Relaxed surfaces of SnHfO4 (Cmmm)

Miller indices refer to the conventional cell with roughly a = 6.7 Å, b = 6.8 Å, c = 3.2 Å. A slab's termination, or an adsorbate's site, needn't be the most stable one. Unless it was free, the lattice is the bulk crystal's, which may come from another functional.

A (010) slab (5 Hf, 20 O and 5 Sn atoms), relaxed in r2SCAN:
30
Lattice="3.2013 0 0 0 6.8309 0 0 0 31.2119" pbc="T T F"
O 0 0 7.509
Hf 1.601 0 8.639
O 1.601 2.154 8.648
O 1.601 4.677 8.648
Sn 0 3.415 8.928
O 0 0 10.138
O 0 3.415 10.91
Sn 0 0 12.16
O 1.601 1.342 12.226
O 1.601 5.489 12.226
Hf 1.601 3.415 12.277
O 0 3.415 13.556
O 0 0 14.267
Hf 1.601 0 15.606
O 1.601 2.099 15.606
Sn 0 3.415 15.606
O 1.601 4.732 15.606
O 0 0 16.945
O 0 3.415 17.656
Hf 1.601 3.415 18.935
O 1.601 1.342 18.986
O 1.601 5.489 18.986
Sn 0 0 19.052
O 0 3.415 20.302
O 0 0 21.074
Sn 0 3.415 22.284
Hf 1.601 0 22.573
O 1.601 2.154 22.564
O 1.601 4.677 22.564
O 0 0 23.703

A (100) slab (5 Hf, 20 O and 5 Sn atoms), relaxed in r2SCAN:
30
Lattice="3.2013 0 0 0 6.7791 0 0 0 31.3091" pbc="T T F"
O 1.601 0 7.45
Sn 0 0 8.612
O 0 2.122 8.725
O 0 4.657 8.725
Hf 1.601 3.39 8.981
O 1.601 0 10.119
O 1.601 3.39 10.943
Hf 1.601 0 12.151
O 0 1.347 12.224
O 0 5.432 12.224
Sn 0 3.39 12.306
O 1.601 3.39 13.573
O 1.601 0 14.315
Sn 0 0 15.655
O 0 2.074 15.655
Hf 1.601 3.39 15.655
O 0 4.705 15.655
O 1.601 0 16.995
O 1.601 3.39 17.736
Sn 0 3.39 19.003
O 0 1.347 19.085
O 0 5.432 19.085
Hf 1.601 0 19.158
O 1.601 3.39 20.366
O 1.601 0 21.19
Hf 1.601 3.39 22.328
O 0 2.122 22.584
O 0 4.657 22.584
Sn 0 0 22.697
O 1.601 0 23.859
